Relaxed structures: Fm-3m NdN(100) on F-43m AlAs(100)

5 cells of NdN(100) on 4 of AlAs(100), with [031] along [01-1]; the film is strained by −1.5% and −1.5% in the plane and +1.0% along its normal. The learned potential PET-MAD placed the film on the substrate, for up to three pairs of terminations. DFT then relaxed up to 6 Å on each side of the interface, with the rest of the substrate held and the rest of the film rigid, and the same atoms of each slab alone.

The interface (28 Al, 28 As, 45 N and 45 Nd atoms), relaxed in r2SCAN+rVV10:
146
Lattice="0 8.0146 0 -8.0146 0 0 0 0 56" pbc="T T F"
As -2.003 0.286 7.433
As -2.002 3.728 7.431
As -6.011 4.293 7.433
As -6.01 7.735 7.431
Al -6.008 2.007 7.61
Al -2.001 6.014 7.61
Al -4.006 4.005 8.903
Al 0 4.005 8.903
Al -8.013 8.013 8.903
Al -4.008 8.012 8.903
As -8 2 10.353
As -4.022 2.002 10.352
As -3.993 6.007 10.353
As -0.015 6.009 10.352
Al -6.011 2.004 11.765
Al -2.004 2.004 11.765
Al -6.011 6.011 11.765
Al -2.004 6.011 11.765
As -6.011 0 13.182
As -2.004 0 13.182
As -6.011 4.007 13.182
As -2.004 4.007 13.182
Al -4.007 0 14.599
Al 0 0 14.599
Al -4.007 4.007 14.599
Al 0 4.007 14.599
As -4.007 2.004 16.016
As 0 2.004 16.016
As -4.007 6.011 16.016
As 0 6.011 16.016
Al -6.011 2.004 17.433
Al -2.004 2.004 17.433
Al -6.011 6.011 17.433
Al -2.004 6.011 17.433
As -6.011 0 18.849
As -2.004 0 18.849
As -6.011 4.007 18.849
As -2.004 4.007 18.849
Al -3.991 0.041 20.279
Al -0.003 0.039 20.268
Al -4.004 3.965 20.274
Al -0.014 3.985 20.267
As -3.926 6.007 21.601
As -0.006 6.021 21.602
As -3.992 2.007 21.801
As -0.065 2.015 21.767
Al -5.959 5.902 22.904
Al -1.966 6.09 23.084
Al -6.064 1.956 23.158
Al -2.008 2.114 23.331
As -5.695 4.023 24.482
As -6.341 7.774 24.458
As -1.852 4.296 24.738
As -2.045 7.983 24.68
Al -7.598 5.195 25.422
Al -4.22 7.161 25.439
N -7.517 5.397 27.291
N -4.27 6.897 27.28
Nd -5.025 4.424 27.433
Nd -1.876 6.154 27.447
Nd -3.418 1.423 27.542
Nd -0.306 2.862 27.504
Nd -6.728 7.855 27.479
N -5.873 2.128 27.716
N -1.014 0.604 27.769
N -2.727 3.668 27.779
N -0.255 2.989 30.048
N -5.108 4.583 30.05
N -1.873 6.152 30.005
Nd -1.084 0.522 30.107
N -3.475 1.295 30.053
Nd -5.877 2.151 30.09
Nd -2.65 3.774 30.105
Nd -7.46 5.348 30.055
Nd -4.292 6.949 30.071
N -6.645 7.713 30.055
N -1.065 0.541 32.671
Nd -3.47 1.342 32.671
N -5.874 2.144 32.671
Nd -0.264 2.945 32.671
N -2.668 3.747 32.671
Nd -5.073 4.548 32.671
N -7.477 5.349 32.671
Nd -1.867 6.151 32.671
N -4.271 6.952 32.671
Nd -6.676 7.754 32.671
Nd -1.065 0.541 35.27
N -3.47 1.342 35.27
Nd -5.874 2.144 35.27
N -0.264 2.945 35.27
Nd -2.668 3.747 35.27
N -5.073 4.548 35.27
Nd -7.477 5.349 35.27
N -1.867 6.151 35.27
Nd -4.271 6.952 35.27
N -6.676 7.754 35.27
N -1.065 0.541 37.868
Nd -3.47 1.342 37.868
N -5.874 2.144 37.868
Nd -0.264 2.945 37.868
N -2.668 3.747 37.868
Nd -5.073 4.548 37.868
N -7.477 5.349 37.868
Nd -1.867 6.151 37.868
N -4.271 6.952 37.868
Nd -6.676 7.754 37.868
Nd -1.065 0.541 40.466
N -3.47 1.342 40.466
Nd -5.874 2.144 40.466
N -0.264 2.945 40.466
Nd -2.668 3.747 40.466
N -5.073 4.548 40.466
Nd -7.477 5.349 40.466
N -1.867 6.151 40.466
Nd -4.271 6.952 40.466
N -6.676 7.754 40.466
N -1.065 0.541 43.065
Nd -3.47 1.342 43.065
N -5.874 2.144 43.065
Nd -0.264 2.945 43.065
N -2.668 3.747 43.065
Nd -5.073 4.548 43.065
N -7.477 5.349 43.065
Nd -1.867 6.151 43.065
N -4.271 6.952 43.065
Nd -6.676 7.754 43.065
Nd -1.065 0.538 45.749
Nd -5.873 2.141 45.749
Nd -2.667 3.744 45.749
Nd -7.476 5.347 45.749
Nd -4.27 6.95 45.749
N -3.466 1.345 45.863
N -0.26 2.948 45.863
N -5.069 4.551 45.863
N -1.863 6.154 45.863
N -6.672 7.757 45.863
N -1.059 0.538 48.247
N -5.868 2.141 48.247
N -2.662 3.744 48.247
N -7.471 5.347 48.247
N -4.265 6.95 48.247
Nd -3.467 1.341 48.382
Nd -0.261 2.944 48.382
Nd -5.07 4.547 48.382
Nd -1.864 6.15 48.382
Nd -6.673 7.753 48.382

The strained slab of Fm-3m NdN(100) alone (45 N and 45 Nd atoms), relaxed in r2SCAN+rVV10:
90
Lattice="0 8.0146 0 -8.0146 0 0 0 0 34.56" pbc="T T F"
Nd -3.432 1.376 6.96
Nd -0.226 2.979 6.96
Nd -5.035 4.582 6.96
Nd -1.829 6.185 6.96
Nd -6.638 7.788 6.96
N -1.027 0.575 7.064
N -5.836 2.178 7.064
N -2.63 3.781 7.064
N -7.439 5.383 7.064
N -4.233 6.986 7.064
N -3.432 1.376 9.432
N -0.226 2.979 9.432
N -5.035 4.582 9.432
N -1.829 6.185 9.432
N -6.638 7.788 9.432
Nd -1.028 0.575 9.483
Nd -5.836 2.177 9.483
Nd -2.631 3.78 9.483
Nd -7.439 5.383 9.483
Nd -4.233 6.986 9.483
N -1.027 0.575 12.083
Nd -3.432 1.376 12.083
N -5.836 2.178 12.083
Nd -0.226 2.979 12.083
N -2.63 3.78 12.083
Nd -5.035 4.582 12.083
N -7.439 5.383 12.083
Nd -1.829 6.185 12.083
N -4.233 6.986 12.083
Nd -6.638 7.788 12.083
Nd -1.027 0.575 14.681
N -3.432 1.376 14.681
Nd -5.836 2.178 14.681
N -0.226 2.979 14.681
Nd -2.63 3.78 14.681
N -5.035 4.582 14.681
Nd -7.439 5.383 14.681
N -1.829 6.185 14.681
Nd -4.233 6.986 14.681
N -6.638 7.788 14.681
N -1.027 0.575 17.279
Nd -3.432 1.376 17.279
N -5.836 2.178 17.279
Nd -0.226 2.979 17.279
N -2.63 3.78 17.279
Nd -5.035 4.582 17.279
N -7.439 5.383 17.279
Nd -1.829 6.185 17.279
N -4.233 6.986 17.279
Nd -6.638 7.788 17.279
Nd -1.027 0.575 19.878
N -3.432 1.376 19.878
Nd -5.836 2.178 19.878
N -0.226 2.979 19.878
Nd -2.63 3.78 19.878
N -5.035 4.582 19.878
Nd -7.439 5.383 19.878
N -1.829 6.185 19.878
Nd -4.233 6.986 19.878
N -6.638 7.788 19.878
N -1.027 0.575 22.476
Nd -3.432 1.376 22.476
N -5.836 2.178 22.476
Nd -0.226 2.979 22.476
N -2.63 3.78 22.476
Nd -5.035 4.582 22.476
N -7.439 5.383 22.476
Nd -1.829 6.185 22.476
N -4.233 6.986 22.476
Nd -6.638 7.788 22.476
Nd -1.026 0.572 25.161
Nd -5.835 2.175 25.161
Nd -2.629 3.778 25.161
Nd -7.438 5.381 25.161
Nd -4.232 6.984 25.161
N -3.428 1.379 25.274
N -0.222 2.982 25.274
N -5.031 4.585 25.274
N -1.825 6.188 25.274
N -6.634 7.791 25.274
N -1.021 0.572 27.659
N -5.83 2.175 27.659
N -2.624 3.778 27.659
N -7.433 5.381 27.659
N -4.227 6.984 27.659
Nd -3.429 1.375 27.794
Nd -0.223 2.978 27.794
Nd -5.032 4.581 27.794
Nd -1.826 6.184 27.794
Nd -6.635 7.787 27.794

The interface (28 Al, 28 As, 45 N and 45 Nd atoms), relaxed in r2SCAN+rVV10:
146
Lattice="0 8.0146 0 -8.0146 0 0 0 0 57.6" pbc="T T F"
As -2.001 3.984 6.754
As -6.008 7.992 6.754
Al -3.483 4.006 8.546
Al -7.49 8.014 8.546
Al -4.533 0.002 8.55
Al -0.526 4.009 8.55
As -8.011 2.005 9.863
As -4.007 2.004 9.865
As -4.003 6.012 9.863
As 0 6.012 9.865
Al -6.011 2.027 11.293
Al -2.003 1.98 11.291
Al -6.01 5.987 11.291
Al -2.004 6.035 11.293
As -6.011 0 12.703
As -2.004 0 12.703
As -6.011 4.007 12.703
As -2.004 4.007 12.703
Al -4.007 0 14.12
Al 0 0 14.12
Al -4.007 4.007 14.12
Al 0 4.007 14.12
As -4.007 2.004 15.537
As 0 2.004 15.537
As -4.007 6.011 15.537
As 0 6.011 15.537
Al -6.011 2.004 16.953
Al -2.004 2.004 16.953
Al -6.011 6.011 16.953
Al -2.004 6.011 16.953
As -6.011 0 18.37
As -2.004 0 18.37
As -6.011 4.007 18.37
As -2.004 4.007 18.37
Al -4.007 0 19.787
Al 0 0 19.787
Al -4.007 4.007 19.787
Al 0 4.007 19.787
As -7.968 1.99 21.231
As -4.05 1.994 21.186
As -7.961 6.017 21.194
As -4.04 6.021 21.223
Al -2.031 1.956 22.541
Al -1.969 6.026 22.541
Al -5.974 1.983 22.726
Al -6.025 6.034 22.725
As -2.008 3.991 23.847
As -1.995 7.995 23.988
As -6.002 4.01 24.149
As -5.984 0 24.237
Al -0.099 3.316 25.122
Al -0.075 0.786 25.208
Al -3.899 4.638 25.181
Al -3.891 7.163 25.218
As -0.976 2.196 27.153
As -2.783 5.688 27.151
Nd -3.558 3.088 28.92
Nd -0.18 4.744 28.927
Nd -1.868 7.929 28.939
Nd -6.617 1.486 28.971
Nd -5.136 6.346 28.98
N -4.286 0.745 29.122
N -1.062 2.323 29.123
N -5.872 3.917 29.117
N -2.66 5.49 29.108
N -7.459 7.098 29.117
Nd -4.256 0.702 31.538
N -6.687 1.508 31.501
Nd -1.06 2.322 31.524
N -3.465 3.12 31.486
Nd -5.87 3.911 31.537
N -0.266 4.708 31.479
Nd -2.669 5.505 31.522
N -5.057 6.318 31.5
Nd -7.489 7.125 31.538
N -1.866 7.919 31.48
N -4.266 0.703 34.124
Nd -6.67 1.504 34.124
N -1.06 2.306 34.124
Nd -3.464 3.107 34.124
N -5.869 3.909 34.124
Nd -0.258 4.71 34.124
N -2.663 5.512 34.124
Nd -5.067 6.313 34.124
N -7.471 7.115 34.124
Nd -1.861 7.916 34.124
Nd -4.266 0.703 36.723
N -6.67 1.504 36.723
Nd -1.06 2.306 36.723
N -3.464 3.107 36.723
Nd -5.869 3.909 36.723
N -0.258 4.71 36.723
Nd -2.663 5.512 36.723
N -5.067 6.313 36.723
Nd -7.471 7.115 36.723
N -1.861 7.916 36.723
N -4.266 0.703 39.321
Nd -6.67 1.504 39.321
N -1.06 2.306 39.321
Nd -3.464 3.107 39.321
N -5.869 3.909 39.321
Nd -0.258 4.71 39.321
N -2.663 5.512 39.321
Nd -5.067 6.313 39.321
N -7.471 7.115 39.321
Nd -1.861 7.916 39.321
Nd -4.266 0.703 41.919
N -6.67 1.504 41.919
Nd -1.06 2.306 41.919
N -3.464 3.107 41.919
Nd -5.869 3.909 41.919
N -0.258 4.71 41.919
Nd -2.663 5.512 41.919
N -5.067 6.313 41.919
Nd -7.471 7.115 41.919
N -1.861 7.916 41.919
N -4.266 0.703 44.518
Nd -6.67 1.504 44.518
N -1.06 2.306 44.518
Nd -3.464 3.107 44.518
N -5.869 3.909 44.518
Nd -0.258 4.71 44.518
N -2.663 5.512 44.518
Nd -5.067 6.313 44.518
N -7.471 7.115 44.518
Nd -1.861 7.916 44.518
Nd -4.265 0.7 47.202
Nd -1.059 2.303 47.202
Nd -5.867 3.906 47.202
Nd -2.662 5.509 47.202
Nd -7.47 7.112 47.202
N -6.666 1.507 47.316
N -3.46 3.11 47.316
N -0.254 4.713 47.316
N -5.063 6.316 47.316
N -1.857 7.919 47.316
N -4.259 0.7 49.7
N -1.053 2.303 49.7
N -5.862 3.906 49.7
N -2.656 5.509 49.7
N -7.465 7.112 49.7
Nd -6.667 1.504 49.835
Nd -3.461 3.106 49.835
Nd -0.255 4.709 49.835
Nd -5.064 6.312 49.835
Nd -1.859 7.915 49.835
